Relaxed structures: Y3Si4

The amount of Ga in Y3Si4 was varied, by putting it in place of one Si atom (next to 3 Si and 6 Y) in cells of 28 and 14 atoms. In each cell the atoms and the lattice relaxed.

Y3Si4 (Cmcm), relaxed in HSE06:
{"group": "Cmcm", "cell": {"a": 3.978, "b": 10.505, "c": 13.699}, "sites": [["Si", "4a", 0, 0, 0], ["Si", "4c", 0, 0.2545, 0.25], ["Si", "8f", 0, 0.393, 0.107], ["Y", "4c", 0, 0.025, 0.75], ["Y", "8f", 0, 0.3191, 0.598]]}

Y3Si4 (Cmcm), relaxed in HSE12:
{"group": "Cmcm", "cell": {"a": 3.978, "b": 10.496, "c": 13.686}, "sites": [["Si", "4a", 0, 0, 0], ["Si", "4c", 0, 0.254, 0.25], ["Si", "8f", 0, 0.3923, 0.1072], ["Y", "4c", 0, 0.0256, 0.75], ["Y", "8f", 0, 0.3198, 0.598]]}

Ga substituting for Si (next to 3 Si and 6 Y) in Y3Si4 (Cmcm), 6.25% Ga, relaxed in PBEsol:
28
Lattice="1.9723 5.2192 0.0087 -7.8895 0.0001 -0.0002 3.945 0.0224 13.5201" pbc="T T T"
Si -0.003 0 0.007
Y -3.944 3.264 1.346
Y -0.001 3.261 1.341
Si -5.915 1.044 1.425
Si -1.973 1.041 1.426
Y -3.943 0.18 3.378
Y -0.001 0.177 3.375
Si -5.923 2.483 3.385
Si -1.966 2.486 3.38
Si -5.923 1.036 5.338
Si -1.966 1.041 5.332
Y -3.941 3.25 5.394
Y -0.004 3.258 5.431
Si -3.938 0.011 6.758
Si 1.966 5.21 6.782
Y -1.963 1.97 8.097
Y 1.962 2.005 8.096
Si -0.012 4.204 8.197
Ga 3.959 4.235 8.153
Si -0.003 2.75 10.147
Si 3.947 2.754 10.149
Y -1.964 5.069 10.178
Y 1.964 5.068 10.168
Si 0.001 4.193 12.108
Si 3.944 4.197 12.105
Y -1.977 1.982 12.191
Y 1.977 1.977 12.188
Si 1.975 5.235 13.526

Ga substituting for Si (next to 3 Si and 6 Y) in Y3Si4 (Cmcm), 6.25% Ga, relaxed in HSE06 (doubtful: this method may have relaxed the cell to another structure than the given one):
28
Lattice="1.9935 5.2733 0.0773 -7.984 0.0038 0.0034 3.9861 0.2004 13.8784" pbc="T T T"
Si -0.006 0.44 0.484
Y -4 3.54 1.4
Y 0.006 3.507 1.391
Si -5.966 1.31 1.587
Si -2.045 1.276 1.58
Y -3.995 0.418 3.542
Y -0.015 0.41 3.54
Si -1.979 2.747 3.504
Si 1.972 2.718 3.548
Si 1.984 1.237 5.492
Si -2 1.273 5.472
Y -3.993 3.467 5.587
Y -0.014 3.489 5.641
Si -4.002 0.118 6.925
Si 1.972 5.257 7.139
Y -1.995 1.982 8.318
Y 1.984 2.02 8.307
Ga -3.961 4.261 8.42
Si -0.03 4.231 8.471
Si -4.011 2.736 10.448
Si 0.013 2.747 10.414
Y 1.993 5.076 10.433
Y -1.99 5.079 10.452
Si -0.028 4.175 12.373
Si 4.038 4.205 12.376
Y -2 1.953 12.555
Y 1.994 1.974 12.56
Si 2.005 5.037 13.465

Ga substituting for Si (next to 3 Si and 6 Y) in Y3Si4 (Cmcm), 12.5% Ga, relaxed in PBEsol:
14
Lattice="-3.9515 0 0 -1.9758 5.2316 0.0204 0 -0.0529 -13.5236" pbc="T T T"
Si -1.976 5.176 -13.494
Y -3.952 3.212 -12.166
Si -1.976 0.985 -12.095
Y -3.952 0.115 -10.151
Si -1.976 2.421 -10.135
Si -1.976 0.977 -8.187
Y -3.952 3.196 -8.119
Si -1.976 5.198 -6.756
Y -1.976 1.974 -5.419
Ga -3.952 4.231 -5.353
Si -3.952 2.749 -3.362
Y -1.976 5.071 -3.306
Si -3.952 4.184 -1.396
Y -1.976 1.966 -1.324

Ga substituting for Si (next to 3 Si and 6 Y) in Y3Si4 (Cmcm), 12.5% Ga, relaxed in r2SCAN:
14
Lattice="-4.0102 0 0 -2.0051 5.2845 0.0226 0 -0.0586 -13.6684" pbc="T T T"
Si -2.005 5.223 -13.643
Y -4.01 3.287 -12.301
Si -2.005 1.041 -12.21
Y -4.01 0.155 -10.254
Si -2.005 2.471 -10.244
Si -2.005 1.029 -8.288
Y -4.01 3.262 -8.207
Si -2.005 5.209 -6.784
Y -2.005 1.959 -5.482
Ga -4.01 4.234 -5.405
Si -4.01 2.749 -3.4
Y -2.005 5.084 -3.347
Si -4.01 4.185 -1.428
Y -2.005 1.949 -1.34

Ga substituting for Si (next to 3 Si and 6 Y) in Y3Si4 (Cmcm), 12.5% Ga, relaxed in HSE06:
14
Lattice="-3.994 0 0 -1.997 5.2796 0.0214 0 -0.0555 -13.6589" pbc="T T T"
Si -1.997 5.222 -13.631
Y -3.994 3.293 -12.294
Si -1.997 1.048 -12.201
Y -3.994 0.166 -10.251
Si -1.997 2.482 -10.238
Si -1.997 1.036 -8.284
Y -3.994 3.269 -8.203
Si -1.997 5.219 -6.802
Y -1.997 1.946 -5.479
Ga -3.994 4.226 -5.401
Si -3.994 2.734 -3.396
Y -1.997 5.069 -3.333
Si -3.994 4.172 -1.424
Y -1.997 1.938 -1.335

Ga substituting for Si (next to 3 Si and 6 Y) in Y3Si4 (Cmcm), 12.5% Ga, relaxed in HSE12:
14
Lattice="-3.9926 0 0 -1.9963 5.2758 0.0215 0 -0.0559 -13.6427" pbc="T T T"
Si -1.996 5.218 -13.615
Y -3.993 3.296 -12.28
Si -1.996 1.053 -12.186
Y -3.993 0.17 -10.238
Si -1.996 2.482 -10.226
Si -1.996 1.04 -8.276
Y -3.993 3.271 -8.193
Si -1.996 5.208 -6.787
Y -1.996 1.941 -5.473
Ga -3.993 4.219 -5.394
Si -3.993 2.731 -3.392
Y -1.996 5.063 -3.328
Si -3.993 4.164 -1.424
Y -1.996 1.932 -1.334
